Relaxed structures: LaRuSbO6

Films of LaRuSbO6 with (11-20) faces were cut to different thicknesses. Each has the bulk's composition, and bare surfaces. Indices refer to the conventional cell of the ordered crystal (P312). The in-plane lattice was held at the bulk's, and all atoms relaxed.

LaRuSbO6 (P312), spin-polarized, relaxed in HSE06:
{"group": "P312", "cell": {"a": 5.251, "c": 5.181}, "sites": [["La", "1c", "1/3", "2/3", 0], ["O", "6l", 0.3343, 0.0385, 0.7106], ["Ru", "1b", 0, 0, 0.5], ["Sb", "1f", "2/3", "1/3", 0.5]]}

The (11-20) surface of LaRuSbO6 (P312), 5.3 Å film, spin-polarized, relaxed in HSE06:
18
Lattice="5.18 0 0 0 9.0949 0 0 0 17.6013" pbc="T T F"
O 3.919 6.53 6.468
Sb 2.82 1.638 7.07
O 3.941 3.172 7.139
O 4.142 0.106 7.214
O 1.632 8.295 7.424
Ru 3.189 7.536 7.652
La 4.83 4.825 8.278
O 1.079 2.929 8.407
O 2.367 5.896 8.501
O 2.813 1.349 9.101
O 4.101 7.477 9.194
La 0.35 0.278 9.323
Ru 1.991 2.988 9.949
O 3.548 3.747 10.177
O 1.038 4.654 10.388
Sb 2.36 6.185 10.532
O 1.239 7.719 10.462
O 1.261 1.983 11.133

The (11-20) surface of LaRuSbO6 (P312), 5.3 Å film, spin-polarized, relaxed in PBEsol (doubtful):
18
Lattice="5.1327 0 0 0 9.1305 0 0 0 17.6013" pbc="T T F"
O 4.106 6.545 6.615
O 3.919 3.16 7.093
O 4.186 0.095 7.244
Sb 2.796 1.603 7.173
O 1.682 8.465 7.437
Ru 3.181 7.571 7.682
La 4.833 4.805 8.221
O 1.179 2.912 8.265
O 2.247 5.931 8.391
O 2.886 1.365 9.21
O 3.953 7.477 9.336
La 0.3 0.24 9.38
Ru 1.951 3.006 9.919
O 3.451 3.899 10.164
O 0.947 4.661 10.357
Sb 2.337 6.168 10.429
O 1.214 7.725 10.509
O 1.027 1.98 10.986

The (11-20) surface of LaRuSbO6 (P312), 5.3 Å film, spin-polarized, relaxed in r2SCAN:
18
Lattice="5.179 0 0 0 9.1354 0 0 0 17.6013" pbc="T T F"
O 3.923 6.548 6.462
Sb 2.806 1.65 7.067
O 3.937 3.187 7.138
O 4.136 0.108 7.201
O 1.606 8.339 7.429
Ru 3.181 7.57 7.651
La 4.839 4.857 8.27
O 1.075 2.934 8.394
O 2.351 5.916 8.499
O 2.828 1.348 9.103
O 4.104 7.502 9.207
La 0.34 0.29 9.331
Ru 1.998 3.003 9.951
O 3.573 3.771 10.172
O 1.043 4.676 10.401
Sb 2.373 6.217 10.534
O 1.242 7.754 10.464
O 1.256 1.981 11.139

The (11-20) surface of LaRuSbO6 (P312), 7.9 Å film, spin-polarized, relaxed in HSE06:
27
Lattice="5.18 0 0 0 9.0949 0 0 0 20.2371" pbc="T T F"
O 3.754 2.9 6.648
O 3.712 0.025 6.723
O 3.677 6.257 6.667
Sb 2.827 1.514 7.547
Ru 2.755 7.562 7.482
La 5.053 4.538 7.578
O 1.593 0.051 8.126
O 1.566 2.833 8.374
O 1.537 6.221 8.469
O 3.688 7.415 9.152
O 3.745 1.67 9.278
O 3.708 4.532 9.487
Ru 2.59 3.008 10.119
Sb 2.59 6.054 10.119
La 0 9.042 10.119
O 1.472 4.532 10.75
O 1.435 1.67 10.959
O 1.492 7.415 11.085
O 3.643 6.221 11.768
O 3.614 2.833 11.863
O 3.587 0.051 12.111
Sb 2.353 1.514 12.69
La 0.127 4.538 12.659
Ru 2.425 7.562 12.755
O 1.468 0.025 13.514
O 1.426 2.9 13.589
O 1.503 6.257 13.57

The (11-20) surface of LaRuSbO6 (P312), 7.9 Å film, spin-polarized, relaxed in PBEsol:
27
Lattice="5.1327 0 0 0 9.1305 0 0 0 20.2371" pbc="T T F"
O 3.926 2.946 6.635
O 3.526 6.246 6.688
O 3.665 9.028 6.731
Sb 2.717 1.633 7.369
La 5.017 4.671 7.538
Ru 2.734 7.662 7.554
O 1.508 8.993 8.137
O 1.531 2.995 8.481
O 1.515 6.26 8.462
O 3.621 1.6 9.189
O 3.699 7.434 9.161
O 3.684 4.492 9.436
La 0 0.043 10.119
Ru 2.566 2.984 10.119
Sb 2.566 6.008 10.119
O 1.449 4.492 10.801
O 1.512 1.6 11.048
O 1.433 7.434 11.076
O 3.602 2.995 11.756
O 3.618 6.26 11.775
O 3.625 8.993 12.1
La 0.115 4.671 12.7
Ru 2.399 7.662 12.684
Sb 2.416 1.633 12.868
O 1.607 6.246 13.549
O 1.468 9.028 13.507
O 1.207 2.946 13.602

The (11-20) surface of LaRuSbO6 (P312), 7.9 Å film, spin-polarized, relaxed in r2SCAN:
27
Lattice="5.179 0 0 0 9.1354 0 0 0 20.2371" pbc="T T F"
O 3.768 2.92 6.642
O 3.658 6.276 6.639
O 3.734 0.019 6.729
Sb 2.82 1.527 7.528
Ru 2.753 7.603 7.474
La 5.067 4.573 7.565
O 1.585 0.043 8.12
O 1.549 2.846 8.376
O 1.522 6.26 8.466
O 3.695 7.44 9.142
O 3.742 1.666 9.271
O 3.715 4.549 9.481
Ru 2.589 3.02 10.119
Sb 2.589 6.074 10.119
La 0 9.085 10.119
O 1.464 4.549 10.756
O 1.437 1.666 10.967
O 1.484 7.44 11.095
O 3.657 6.26 11.771
O 3.63 2.846 11.861
O 3.594 0.043 12.117
Sb 2.358 1.527 12.709
La 0.112 4.573 12.672
Ru 2.426 7.603 12.764
O 1.445 0.019 13.508
O 1.411 2.92 13.595
O 1.521 6.276 13.598

The (11-20) surface of LaRuSbO6 (P312), 10.5 Å film, spin-polarized, relaxed in HSE06:
36
Lattice="5.18 0 0 0 9.0949 0 0 0 22.8729" pbc="T T F"
O 3.51 6.401 6.597
O 4.25 2.98 6.666
Sb 3.132 1.578 7.345
O 4.287 9.021 7.347
Ru 3.023 7.58 7.742
La 0.044 4.588 7.847
O 1.802 8.904 7.81
O 1.639 2.885 8.41
O 1.601 6.322 8.558
O 3.76 1.692 9.221
O 3.83 7.275 9.376
O 3.628 4.576 9.486
La 0.186 0.028 9.798
Ru 2.549 3.038 10.057
Sb 2.502 5.998 10.287
O 1.345 4.506 10.795
O 1.569 1.518 10.969
O 1.584 7.511 11.121
O 3.596 2.963 11.752
O 3.611 6.065 11.904
O 3.835 9.054 12.078
Sb 2.678 1.45 12.586
Ru 2.631 7.585 12.816
La 4.994 4.576 13.075
O 1.552 0.029 13.386
O 1.35 2.727 13.497
O 1.42 6.24 13.652
O 3.579 1.775 14.314
O 3.541 7.433 14.463
La 5.136 0.04 15.026
Ru 2.157 3.033 15.13
O 3.378 4.357 15.063
O 0.893 4.473 15.526
Sb 2.048 6.126 15.528
O 0.93 7.528 16.207
O 1.67 1.854 16.276

The (11-20) surface of LaRuSbO6 (P312), 10.5 Å film, spin-polarized, relaxed in PBEsol:
36
Lattice="5.1327 0 0 0 9.1305 0 0 0 22.8729" pbc="T T F"
O 4.232 3.007 6.619
O 3.594 6.381 6.656
Sb 3.092 1.627 7.324
O 4.26 9.04 7.344
Ru 3.016 7.613 7.747
O 1.744 8.854 7.745
La 0.024 4.635 7.817
O 1.624 2.945 8.384
O 1.595 6.316 8.513
O 3.737 1.711 9.228
O 3.801 7.325 9.399
O 3.616 4.587 9.502
La 0.172 0.041 9.809
Ru 2.529 3.054 10.056
Sb 2.455 6.017 10.298
O 1.316 4.491 10.838
O 1.554 1.53 10.928
O 1.54 7.566 11.119
O 3.593 3.001 11.754
O 3.579 6.095 11.945
O 3.817 9.057 12.035
Sb 2.678 1.451 12.575
Ru 2.603 7.619 12.817
La 4.961 4.606 13.064
O 1.517 0.022 13.371
O 1.332 2.759 13.474
O 1.396 6.276 13.645
O 3.538 1.751 14.36
O 3.509 7.51 14.489
La 5.109 0.07 15.056
Ru 2.117 3.048 15.126
O 3.388 4.288 15.128
O 0.873 4.475 15.529
Sb 2.041 6.193 15.549
O 1.539 1.815 16.217
O 0.9 7.572 16.254

The (11-20) surface of LaRuSbO6 (P312), 10.5 Å film, spin-polarized, relaxed in r2SCAN:
36
Lattice="5.179 0 0 0 9.1354 0 0 0 22.8729" pbc="T T F"
O 4.231 3.001 6.646
O 3.529 6.394 6.614
Sb 3.1 1.604 7.318
O 4.261 9.056 7.315
Ru 3.007 7.619 7.731
La 0.016 4.64 7.811
O 1.751 8.899 7.764
O 1.603 2.904 8.399
O 1.577 6.343 8.553
O 3.734 1.689 9.206
O 3.812 7.321 9.382
O 3.614 4.601 9.479
La 0.168 0.038 9.818
Ru 2.532 3.052 10.049
Sb 2.482 6.026 10.29
O 1.327 4.527 10.824
O 1.558 1.523 10.973
O 1.568 7.55 11.129
O 3.611 2.982 11.744
O 3.62 6.091 11.9
O 3.852 9.095 12.049
Sb 2.697 1.458 12.582
Ru 2.647 7.62 12.824
La 5.011 4.606 13.055
O 1.564 0.034 13.394
O 1.367 2.753 13.491
O 1.445 6.257 13.667
O 3.602 1.775 14.32
O 3.576 7.472 14.474
La 5.163 0.072 15.061
Ru 2.172 3.051 15.142
O 3.428 4.331 15.109
O 0.918 4.489 15.558
Sb 2.079 6.171 15.555
O 0.948 7.568 16.227
O 1.65 1.826 16.259
